Relaxed structures from a DFT study of SiH3(NMe2) adsorbed on bare amorphous InGaZnO4

They can include metastable forms and reference structures, such as a clean host or a free molecule. Learned potentials proposed many of the starting structures, and made any amorphous part.

A slab (C2Ga12H15In12NO51SiZn12), relaxed in r2SCAN+rVV10 with the first 49 atoms held:
106
Lattice="10.829 0 0 0.3179 10.7511 0 0 0 32" pbc="T T F"
H 6.159 1.301 5.038
H 9.985 6.903 5
O 6.706 1.677 5.732
H 1.831 8.44 5.737
O 10.09 6.826 5.95
H 6.772 5.285 6.134
O 8.868 9.608 6.05
O 2.513 8.651 6.381
H 3.297 10.146 6.561
Zn 3.717 7.121 6.902
Zn 6.086 3.032 7.03
O 6.423 4.947 6.963
O 2.601 5.678 7.016
In 7.698 0.346 7.124
Zn 0.766 6.134 7.088
Ga 9.493 8.29 7.071
O 3.888 10.652 7.162
O 5.386 7.717 7.442
O 4.489 2.702 8.114
O 0.259 7.92 8.051
O 1.716 3.176 8.243
Zn 1.709 9.127 8.236
Ga 4.83 9.322 8.173
O 7.258 2.042 8.269
In 2.622 1.39 8.402
H 9.552 5.044 8.396
O 10.501 5.272 8.447
O 8.415 7.617 8.45
O 6.345 10.305 8.376
In 3.377 4.463 8.578
In 6.727 6.307 8.645
O 9.246 10.389 8.787
O 0.994 0.127 8.881
O 3.435 8.629 9.243
In 5.629 1.426 9.6
O 8.09 4.944 9.619
O 4.987 5.459 9.582
Ga 10.218 0.599 9.681
O 9.913 2.411 9.734
Zn 8.079 2.971 9.749
In 10.23 7.105 9.838
In 7.68 9.351 9.783
In 0.573 3.853 9.89
O 3.678 0.929 10.12
O 2.184 5.177 10.183
Zn 4.381 7.154 10.381
O 6.287 7.765 10.385
O 6.467 2.804 10.964
Zn 2.419 8.977 10.968
O 6.577 0.073 10.994
O 0.615 8.394 11.025
O 10.426 5.519 11.202
O 8.837 8.297 11.166
O 1.526 2.466 11.313
Zn 5.705 4.558 11.282
Ga 8.689 4.999 11.416
O 9.999 0.263 11.522
Ga 2.939 1.262 11.84
O 3.272 7.298 11.946
Ga 7.154 7.522 12.112
Ga 10.202 9.233 12.124
In 2.424 5.371 12.223
O 7.155 5.671 12.166
O 8.985 3.383 12.257
O 3.014 10.196 12.272
In 10.674 2.037 12.512
O 4.3 4.554 12.626
In 6.474 1.191 12.66
O 4.418 1.68 12.903
O 5.903 8.442 13.267
Zn 3.992 8.523 13.325
O 8.467 7.814 13.516
O 1.561 1.449 13.697
O 1.272 4.591 13.808
Ga 4.746 3.271 13.873
O 10.757 9.589 13.882
Zn 1.902 10.344 13.916
O 6.595 2.881 13.988
Ga 8.332 3.387 14.02
O 7.707 10.689 14.145
O 9.62 2.083 14.382
Ga 7.22 8.965 14.48
O 2.611 8.737 14.679
Zn 9.209 0.193 14.815
O 8.906 4.989 14.762
Zn 0.918 8.055 14.834
Ga 10.777 5.003 15.024
In 1.983 2.846 15.147
Ga 8.712 6.856 15.081
O 3.879 3.328 15.432
O 10.576 6.789 15.468
O 7.627 7.996 15.986
H 0.864 1.483 16.242
O 0.391 3.71 16.243
N 9.623 0.458 16.758
Si 10.39 2.231 16.834
H 9.036 2.866 16.768
H 0.964 10.181 16.764
H 7.642 1.125 17.101
H 10.377 9.189 17.216
C 10.84 10.178 17.3
C 8.356 0.421 17.526
H 8.246 10.167 17.491
H 10.781 2.215 18.273
H 11.056 10.362 18.359
H 8.535 0.694 18.573

A slab (C2Ga12H15In12NO51SiZn12), relaxed in r2SCAN+rVV10 with the first 49 atoms held:
106
Lattice="10.829 0 0 0.3179 10.7511 0 0 0 32" pbc="T T F"
H 6.159 1.301 5.038
H 9.985 6.903 5
O 6.706 1.677 5.732
H 1.831 8.44 5.737
O 10.09 6.826 5.95
H 6.772 5.285 6.134
O 8.868 9.608 6.05
O 2.513 8.651 6.381
H 3.297 10.146 6.561
Zn 3.717 7.121 6.902
Zn 6.086 3.032 7.03
O 6.423 4.947 6.963
O 2.601 5.678 7.016
In 7.698 0.346 7.124
Zn 0.766 6.134 7.088
Ga 9.493 8.29 7.071
O 3.888 10.652 7.162
O 5.386 7.717 7.442
O 4.489 2.702 8.114
O 0.259 7.92 8.051
O 1.716 3.176 8.243
Zn 1.709 9.127 8.236
Ga 4.83 9.322 8.173
O 7.258 2.042 8.269
In 2.622 1.39 8.402
H 9.552 5.044 8.396
O 10.501 5.272 8.447
O 8.415 7.617 8.45
O 6.345 10.305 8.376
In 3.377 4.463 8.578
In 6.727 6.307 8.645
O 9.246 10.389 8.787
O 0.994 0.127 8.881
O 3.435 8.629 9.243
In 5.629 1.426 9.6
O 8.09 4.944 9.619
O 4.987 5.459 9.582
Ga 10.218 0.599 9.681
O 9.913 2.411 9.734
Zn 8.079 2.971 9.749
In 10.23 7.105 9.838
In 7.68 9.351 9.783
In 0.573 3.853 9.89
O 3.678 0.929 10.12
O 2.184 5.177 10.183
Zn 4.381 7.154 10.381
O 6.287 7.765 10.385
O 6.467 2.804 10.964
Zn 2.419 8.977 10.968
O 0.567 8.492 10.89
O 6.589 0.088 10.979
O 10.428 5.556 11.202
Zn 5.726 4.572 11.289
O 1.509 2.463 11.398
Ga 8.698 5.007 11.428
O 8.749 8.315 11.385
O 9.977 0.322 11.506
Ga 2.94 1.284 11.809
O 3.208 7.317 11.905
Ga 10.225 9.311 12.065
In 2.408 5.369 12.219
O 7.175 5.707 12.181
Ga 7.088 7.553 12.173
O 9.04 3.418 12.286
O 2.864 10.266 12.282
In 6.482 1.225 12.642
In 10.668 2.013 12.629
O 4.31 4.598 12.619
O 4.396 1.694 12.882
O 5.73 8.55 13.101
Zn 3.834 8.61 13.252
Ga 4.75 3.29 13.842
O 1.299 4.637 13.792
O 10.742 9.552 13.794
O 6.584 2.942 13.919
O 1.456 1.517 13.961
Ga 8.342 3.337 14.035
O 7.994 7.757 14.003
Zn 1.797 10.417 13.98
O 7.519 10.733 14.191
O 9.397 1.863 14.325
Ga 6.816 9.113 14.483
O 2.556 8.796 14.692
O 8.983 4.866 14.832
Zn 0.83 8.113 14.801
Zn 9.06 0.11 15.011
Ga 10.873 4.975 15.15
In 2.049 3.026 15.226
Ga 8.727 6.669 15.242
O 10.579 6.783 15.423
O 3.995 3.313 15.454
H 5.543 6.749 15.511
H 4.125 7.846 15.598
H 4.383 10.111 16.012
C 5.046 7.529 16.087
N 5.961 8.711 16.252
H 9.63 10.044 16.296
O 0.618 3.825 16.378
C 5.192 9.903 16.715
H 5.537 0.014 16.777
O 7.971 6.965 16.858
H 4.786 7.125 17.069
Si 7.19 8.194 17.505
H 4.748 9.706 17.695
H 7.969 9.404 17.821
H 6.356 7.777 18.655

A slab (C2Ga12H15In12NO51SiZn12), relaxed in r2SCAN+rVV10 with the first 49 atoms held:
106
Lattice="10.829 0 0 0.3179 10.7511 0 0 0 32" pbc="T T F"
H 6.159 1.301 5.038
H 9.985 6.903 5
O 6.706 1.677 5.732
H 1.831 8.44 5.737
O 10.09 6.826 5.95
H 6.772 5.285 6.134
O 8.868 9.608 6.05
O 2.513 8.651 6.381
H 3.297 10.146 6.561
Zn 3.717 7.121 6.902
Zn 6.086 3.032 7.03
O 6.423 4.947 6.963
O 2.601 5.678 7.016
In 7.698 0.346 7.124
Zn 0.766 6.134 7.088
Ga 9.493 8.29 7.071
O 3.888 10.652 7.162
O 5.386 7.717 7.442
O 4.489 2.702 8.114
O 0.259 7.92 8.051
O 1.716 3.176 8.243
Zn 1.709 9.127 8.236
Ga 4.83 9.322 8.173
O 7.258 2.042 8.269
In 2.622 1.39 8.402
H 9.552 5.044 8.396
O 10.501 5.272 8.447
O 8.415 7.617 8.45
O 6.345 10.305 8.376
In 3.377 4.463 8.578
In 6.727 6.307 8.645
O 9.246 10.389 8.787
O 0.994 0.127 8.881
O 3.435 8.629 9.243
In 5.629 1.426 9.6
O 8.09 4.944 9.619
O 4.987 5.459 9.582
Ga 10.218 0.599 9.681
O 9.913 2.411 9.734
Zn 8.079 2.971 9.749
In 10.23 7.105 9.838
In 7.68 9.351 9.783
In 0.573 3.853 9.89
O 3.678 0.929 10.12
O 2.184 5.177 10.183
Zn 4.381 7.154 10.381
O 6.287 7.765 10.385
O 6.467 2.804 10.964
Zn 2.419 8.977 10.968
O 6.548 0.065 11.009
O 0.621 8.415 10.972
O 10.409 5.526 11.178
O 8.84 8.322 11.183
Zn 5.691 4.551 11.285
O 1.557 2.447 11.369
Ga 8.684 4.99 11.419
O 10.047 0.344 11.565
Ga 2.94 1.248 11.798
O 3.238 7.285 11.936
Ga 10.239 9.298 12.039
Ga 7.139 7.505 12.115
In 2.378 5.335 12.221
O 7.14 5.653 12.16
O 8.984 3.395 12.294
O 2.934 10.229 12.282
O 4.26 4.545 12.589
In 6.383 1.182 12.675
In 10.803 2.268 12.724
O 4.338 1.654 12.946
O 5.861 8.387 13.283
Zn 3.963 8.478 13.331
O 0.982 4.422 13.479
O 8.411 7.745 13.536
Ga 4.598 3.278 13.878
O 10.712 9.558 13.852
O 1.422 1.469 14.049
O 6.482 2.883 13.979
Ga 8.226 3.37 14.011
Zn 1.889 10.377 13.953
O 7.575 10.622 14.173
Zn 9.128 0.194 14.342
O 9.451 2.032 14.443
Ga 7.177 8.863 14.522
Zn 0.911 8.017 14.741
O 2.584 8.734 14.653
O 8.906 4.889 14.83
Ga 10.822 4.927 14.894
Ga 8.717 6.759 15.078
O 10.605 6.721 15.322
O 3.693 3.507 15.38
In 2.117 2.363 15.808
O 7.621 7.879 16.009
O 0.57 3.886 16.311
H 1.934 1.24 17.095
H 9.521 2.629 17.555
Si 10.481 3.747 17.699
H 7.694 4.286 17.661
H 7.693 6.059 17.683
N 9.577 5.161 17.989
C 8.127 5.163 18.141
H 9.825 7.252 18.055
H 0.462 6.318 18.376
C 10.213 6.35 18.54
H 0.657 3.489 18.759
H 7.832 5.157 19.198
H 10.03 6.44 19.619

A slab (C2Ga12H15In12NO51SiZn12), relaxed in r2SCAN+rVV10 with the first 49 atoms held:
106
Lattice="10.829 0 0 0.3179 10.7511 0 0 0 32" pbc="T T F"
H 6.159 1.301 5.038
H 9.985 6.903 5
O 6.706 1.677 5.732
H 1.831 8.44 5.737
O 10.09 6.826 5.95
H 6.772 5.285 6.134
O 8.868 9.608 6.05
O 2.513 8.651 6.381
H 3.297 10.146 6.561
Zn 3.717 7.121 6.902
Zn 6.086 3.032 7.03
O 6.423 4.947 6.963
O 2.601 5.678 7.016
In 7.698 0.346 7.124
Zn 0.766 6.134 7.088
Ga 9.493 8.29 7.071
O 3.888 10.652 7.162
O 5.386 7.717 7.442
O 4.489 2.702 8.114
O 0.259 7.92 8.051
O 1.716 3.176 8.243
Zn 1.709 9.127 8.236
Ga 4.83 9.322 8.173
O 7.258 2.042 8.269
In 2.622 1.39 8.402
H 9.552 5.044 8.396
O 10.501 5.272 8.447
O 8.415 7.617 8.45
O 6.345 10.305 8.376
In 3.377 4.463 8.578
In 6.727 6.307 8.645
O 9.246 10.389 8.787
O 0.994 0.127 8.881
O 3.435 8.629 9.243
In 5.629 1.426 9.6
O 8.09 4.944 9.619
O 4.987 5.459 9.582
Ga 10.218 0.599 9.681
O 9.913 2.411 9.734
Zn 8.079 2.971 9.749
In 10.23 7.105 9.838
In 7.68 9.351 9.783
In 0.573 3.853 9.89
O 3.678 0.929 10.12
O 2.184 5.177 10.183
Zn 4.381 7.154 10.381
O 6.287 7.765 10.385
O 6.467 2.804 10.964
Zn 2.419 8.977 10.968
O 0.565 8.485 10.926
O 6.614 0.111 10.952
O 10.427 5.549 11.197
Zn 5.723 4.575 11.292
O 1.51 2.479 11.44
Ga 8.692 5.01 11.43
O 8.764 8.313 11.371
O 9.996 0.336 11.527
Ga 2.937 1.28 11.794
O 3.182 7.293 11.899
Ga 10.214 9.324 12.075
In 2.391 5.337 12.22
O 7.168 5.709 12.169
Ga 7.084 7.566 12.172
O 9.047 3.452 12.345
O 2.825 10.283 12.273
In 6.466 1.22 12.628
O 4.297 4.582 12.615
In 10.67 2.038 12.677
O 4.38 1.688 12.885
O 5.712 8.611 12.965
Zn 3.87 8.536 13.266
Ga 4.733 3.283 13.848
O 1.245 4.564 13.767
O 10.695 9.543 13.849
O 6.565 2.921 13.935
O 7.893 7.786 13.967
Zn 1.887 10.411 14.014
O 7.558 10.643 14.044
O 1.38 1.487 14.067
Ga 8.308 3.367 14.075
O 9.385 1.898 14.391
Ga 6.641 9.121 14.499
Zn 0.947 8.013 14.64
O 2.606 8.767 14.669
Zn 9.019 0.026 14.766
O 8.882 4.92 14.931
Ga 10.799 4.932 15.108
In 2.03 3.039 15.249
Ga 8.748 6.797 15.189
O 10.615 6.762 15.23
O 3.971 3.327 15.455
H 5.848 9.065 15.809
O 0.537 3.799 16.362
H 0.435 0.007 16.505
O 8.379 7.669 16.74
H 0.372 9.031 16.764
N 9.519 10.33 16.797
H 9.541 1.661 17.061
C 10.952 10.054 17.058
H 7.838 1.166 17.171
C 8.86 0.89 17.429
Si 8.495 9.031 17.567
H 7.192 9.701 17.76
H 0.351 10.151 18.124
H 8.95 0.831 18.52
H 9.174 8.814 18.87

A slab (C2Ga12H15In12NO51SiZn12), relaxed in r2SCAN+rVV10 with the first 49 atoms held:
106
Lattice="10.829 0 0 0.3179 10.7511 0 0 0 32" pbc="T T F"
H 6.159 1.301 5.038
H 9.985 6.903 5
O 6.706 1.677 5.732
H 1.831 8.44 5.737
O 10.09 6.826 5.95
H 6.772 5.285 6.134
O 8.868 9.608 6.05
O 2.513 8.651 6.381
H 3.297 10.146 6.561
Zn 3.717 7.121 6.902
Zn 6.086 3.032 7.03
O 6.423 4.947 6.963
O 2.601 5.678 7.016
In 7.698 0.346 7.124
Zn 0.766 6.134 7.088
Ga 9.493 8.29 7.071
O 3.888 10.652 7.162
O 5.386 7.717 7.442
O 4.489 2.702 8.114
O 0.259 7.92 8.051
O 1.716 3.176 8.243
Zn 1.709 9.127 8.236
Ga 4.83 9.322 8.173
O 7.258 2.042 8.269
In 2.622 1.39 8.402
H 9.552 5.044 8.396
O 10.501 5.272 8.447
O 8.415 7.617 8.45
O 6.345 10.305 8.376
In 3.377 4.463 8.578
In 6.727 6.307 8.645
O 9.246 10.389 8.787
O 0.994 0.127 8.881
O 3.435 8.629 9.243
In 5.629 1.426 9.6
O 8.09 4.944 9.619
O 4.987 5.459 9.582
Ga 10.218 0.599 9.681
O 9.913 2.411 9.734
Zn 8.079 2.971 9.749
In 10.23 7.105 9.838
In 7.68 9.351 9.783
In 0.573 3.853 9.89
O 3.678 0.929 10.12
O 2.184 5.177 10.183
Zn 4.381 7.154 10.381
O 6.287 7.765 10.385
O 6.467 2.804 10.964
Zn 2.419 8.977 10.968
O 6.557 0.075 11.016
O 0.606 8.405 10.972
O 10.421 5.489 11.172
O 8.816 8.262 11.177
Zn 5.656 4.54 11.309
Ga 8.687 4.983 11.42
O 9.935 0.253 11.509
O 1.484 2.514 11.494
Ga 2.92 1.297 11.789
O 3.272 7.373 11.903
Ga 7.124 7.491 12.122
Ga 10.188 9.205 12.079
In 2.341 5.5 12.218
O 7.138 5.634 12.162
O 2.777 10.326 12.246
O 9.005 3.389 12.323
In 10.589 1.957 12.579
O 4.185 4.552 12.589
In 6.396 1.204 12.688
O 4.325 1.697 12.938
O 5.802 8.393 13.229
Zn 3.927 8.434 13.413
O 8.351 7.789 13.571
O 1.153 5.838 13.85
O 10.667 9.473 13.834
O 6.494 2.942 13.938
Ga 4.585 3.305 13.892
Zn 1.77 10.295 13.919
Ga 8.234 3.471 14.04
O 1.157 1.397 14.098
O 7.51 10.637 14.209
O 9.338 1.995 14.47
Ga 7.051 8.885 14.508
Zn 0.912 7.754 14.585
O 2.544 8.716 14.659
Zn 9.353 10.729 14.731
O 8.916 4.991 14.827
Ga 10.847 5.187 15.18
Ga 8.639 6.864 15.175
H 3.977 3.485 15.292
O 10.413 6.927 15.729
In 0.232 2.007 15.828
O 7.392 7.908 16.008
O 0.534 3.911 16.296
H 3.031 10.482 16.302
O 9.916 0.206 16.472
H 3.306 1.355 16.735
C 2.76 0.48 17.096
H 1.095 9.075 17.112
N 1.395 0.875 17.513
Si 0.455 10.337 17.539
H 3.307 0.049 17.94
H 1.994 2.688 18.417
C 1.453 1.779 18.683
H 10.731 10.262 18.91
H 0.445 2.064 18.99
H 1.954 1.292 19.525
